Relaxed point defects in CuAg4Li5Sc6In4O20 (C2/m)

Each is one defect in a periodic cell, named by the atoms that it adds and removes. Nearby atoms may have rearranged, and its site needn't be the most stable one. Unless it was free, the lattice is the bulk crystal's, which may come from another functional.

Cd in place of one In atom (Ag12CdCu3In11Li15O60Sc18, charge -1), loosely relaxed in r2SCAN:
120
Lattice="-8.2453 7.9444 -0.0016 -8.2453 -7.9444 -0.0016 -5.4791 0 11.1295" pbc="T T T"
Ag -8.245 -4.757 0.008
Ag -10.998 -3.194 0.013
Ag -13.746 -1.58 0.006
Cu -10.999 0.004 -0.001
Ag -13.751 1.571 0.007
Ag -8.252 1.577 -0.001
Ag -2.752 1.576 0.005
Ag -10.992 3.194 0.015
Ag -5.495 3.192 0.011
Ag -8.248 4.755 0.012
O -5.377 0.127 1.804
O -16.456 -0.006 1.867
O -10.975 0.012 1.874
O -5.384 -3.36 2.034
O -8.426 -1.605 2.014
O -8.204 -4.716 2.076
O -10.967 -3.244 2.081
O -13.785 -1.606 2.066
O -2.785 -1.604 2.056
O -13.789 1.585 2.067
O -8.29 1.611 2.057
O -2.772 1.61 2.068
O -10.939 3.234 2.083
O -5.461 3.247 2.083
O -8.202 4.711 2.082
Cd -6.388 -1.587 2.983
In -9.142 -6.35 3.09
In -11.885 -1.591 3.075
Sc -14.665 0 3.078
Sc -9.139 -0.005 3.087
Sc -3.685 -0.009 3.072
In -11.899 1.598 3.08
In -6.393 1.582 3.074
In -9.15 6.352 3.088
Sc -11.899 -4.772 3.157
Sc -14.644 -3.178 3.17
Sc -9.134 -3.17 3.161
Sc -14.647 3.194 3.168
Sc -9.153 3.175 3.167
Sc -11.911 4.78 3.168
O -18.323 0.008 4.248
O -12.85 -0.008 4.245
O -10.106 -4.732 4.293
O -7.392 -3.301 4.326
O -12.832 -3.208 4.291
O -15.533 -1.556 4.254
O -10.037 -1.55 4.266
O -4.437 -1.548 4.292
O -7.389 0.078 4.282
O -15.532 1.532 4.257
O -10.051 1.557 4.254
O -4.535 1.555 4.257
O -12.832 3.213 4.305
O -7.335 3.222 4.291
O -10.07 4.724 4.292
Li -10.986 -6.401 5.54
Li -11.001 -3.231 5.548
Li -8.152 -1.593 5.498
Li -13.677 -1.542 5.542
Li -5.481 -0.073 5.488
Li -16.445 0.006 5.543
Li -10.856 -0.005 5.536
Li -8.177 1.547 5.531
Li -13.787 4.759 5.539
Li -10.998 6.413 5.536
Li -13.763 -4.743 5.564
Li -8.27 -4.706 5.55
Li -13.726 1.556 5.55
Li -11.049 3.217 5.552
Li -8.276 4.72 5.561
O -11.887 -4.731 6.861
O -14.634 -3.229 6.862
O -9.14 -3.229 6.867
O -17.434 -1.558 6.891
O -11.943 -1.565 6.88
O -6.445 -1.568 6.869
O -14.631 0.004 6.877
O -9.146 0.004 6.875
O -3.634 -0.002 6.892
O -17.438 1.556 6.892
O -11.945 1.578 6.882
O -6.451 1.568 6.89
O -14.637 3.221 6.87
O -9.136 3.234 6.87
O -11.887 4.723 6.873
In -12.834 -6.354 8.04
Sc -10.08 -4.77 7.983
Sc -12.828 -3.182 7.976
Sc -7.333 -3.182 7.985
In -15.574 -1.598 8.038
In -10.075 -1.596 8.035
Sc -18.306 -0.002 8.045
Sc -12.804 0.005 8.026
Sc -7.318 0.002 8.026
In -15.575 1.597 8.05
In -10.074 1.605 8.034
Sc -12.832 3.184 7.985
Sc -7.331 3.181 7.992
Sc -10.079 4.772 7.984
In -12.831 6.35 8.043
O -13.765 -4.714 9.065
O -16.516 -3.227 9.069
O -11.022 -3.229 9.052
O -19.188 -1.595 9.073
O -13.682 -1.592 9.051
O -8.189 -1.593 9.06
O -19.189 1.596 9.07
O -13.684 1.593 9.066
O -8.19 1.593 9.068
O -16.52 3.233 9.069
O -11.02 3.235 9.065
O -13.774 4.719 9.069
O -16.51 -0.001 9.249
O -11.014 0.008 9.218
O -5.529 -0.003 9.246
Ag -10.959 -3.237 11.119
Ag -13.777 -1.581 11.107
Ag -8.227 -1.574 11.125
Cu -5.489 -0.006 11.125
Cu -10.937 0.073 11.085

Cd in place of one In atom (Ag12CdCu3In11Li15O60Sc18, charge +1), loosely relaxed in r2SCAN:
120
Lattice="-8.2453 7.9444 -0.0016 -8.2453 -7.9444 -0.0016 -5.4791 0 11.1295" pbc="T T T"
Ag -8.261 -4.757 0.036
Ag -11.024 -3.188 0.026
Ag -13.77 -1.593 0.013
Ag -2.838 -1.553 0.04
Cu -0.043 -0.02 0.009
Ag -13.744 1.51 0.049
Ag -8.155 1.54 0.034
Ag -10.967 3.081 0.02
Ag -5.486 3.207 0.012
Ag -8.249 4.731 0.036
O -5.268 0.319 1.666
O -11.085 -0.014 1.848
O -16.526 -0.043 1.887
O -5.387 -3.492 1.976
O -8.479 -1.639 1.974
Cd -6.326 -1.552 2.045
O -8.224 -4.729 2.099
O -10.962 -3.209 2.093
O -13.837 -1.642 2.076
O -2.94 -1.627 2.143
O -13.813 1.544 2.113
O -8.21 1.476 2.14
O -2.769 1.632 2.07
O -10.92 3.09 2.087
O -5.466 3.266 2.087
O -8.262 4.648 2.107
Sc -9.348 -0.061 2.876
Sc -11.883 4.582 3.001
In -9.164 -6.362 3.125
Sc -11.887 -4.725 3.138
In -11.952 -1.634 3.119
Sc -14.72 -0.041 3.076
Sc -3.688 0.09 3.064
In -6.326 1.593 3.098
In -9.205 6.311 3.089
Sc -14.679 -3.2 3.172
Sc -9.117 -3.19 3.223
In -11.964 1.538 3.192
Sc -9.134 3.103 3.216
Sc -14.701 3.164 3.212
O -10.022 -1.52 4.223
O -5.207 -1.065 4.162
O -6.552 -0.366 4.205
O -18.408 -0.054 4.249
O -10.01 1.456 4.223
O -10.174 4.679 4.249
O -10.121 -4.734 4.313
O -12.866 -3.224 4.31
O -15.592 -1.612 4.26
O -12.9 -0.058 4.271
O -15.568 1.488 4.279
O -4.49 1.641 4.281
O -7.354 3.129 4.315
O -12.84 3.239 4.299
O -7.411 -3.365 4.354
Li -7.918 -1.751 5.477
Li -10.715 -0.065 5.532
Li -14.033 4.742 5.544
Li -11.01 -6.279 5.585
Li -13.661 -4.72 5.603
Li -8.271 -4.722 5.612
Li -10.999 -3.255 5.594
Li -13.692 -1.568 5.56
Li -16.401 0.058 5.596
Li -5.301 0.273 5.643
Li -13.797 1.507 5.613
Li -11.185 3.411 5.582
Li -8.137 4.78 5.634
Li -8.336 1.835 5.68
Li -10.708 6.442 5.659
O -9.104 0.05 6.838
O -11.882 -4.734 6.872
O -14.627 -3.207 6.855
O -9.114 -3.232 6.882
O -11.916 -1.564 6.855
O -6.463 -1.615 6.921
O -17.427 -1.546 6.892
O -14.635 0.027 6.866
O -3.638 0.024 6.897
O -17.43 1.566 6.899
O -11.956 1.622 6.861
O -6.407 1.583 6.901
O -14.643 3.231 6.901
O -9.092 3.256 6.863
O -11.855 4.761 6.874
Sc -10.067 -4.763 7.989
Sc -12.808 -3.155 7.975
In -15.563 -1.578 8.035
In -10.046 -1.579 7.995
Sc -12.782 0.031 7.982
Sc -7.308 0.005 8.021
In -10.074 1.638 8.004
Sc -12.825 3.198 7.997
Sc -7.299 3.201 8.036
Sc -10.064 4.78 8.028
In -12.825 6.355 8.041
In -12.817 -6.334 8.125
Sc -7.329 -3.176 8.074
Sc -18.304 0.021 8.069
In -15.558 1.605 8.079
O -11.005 -3.208 9.023
O -13.67 -1.561 9.02
O -13.745 -4.674 9.097
O -16.496 -3.204 9.084
O -19.181 -1.577 9.081
O -8.202 -1.563 9.098
O -10.991 0.031 9.142
O -19.168 1.608 9.11
O -13.66 1.596 9.089
O -8.181 1.606 9.055
O -16.524 3.219 9.102
O -11.006 3.246 9.069
O -13.75 4.724 9.101
O -16.505 0.002 9.245
O -5.525 0 9.261
Ag -10.905 -3.427 11.042
Ag -13.93 -1.594 11.042
Cu -10.856 0.225 10.966
Cu -16.545 -0.008 11.106
Ag -8.205 1.595 11.124
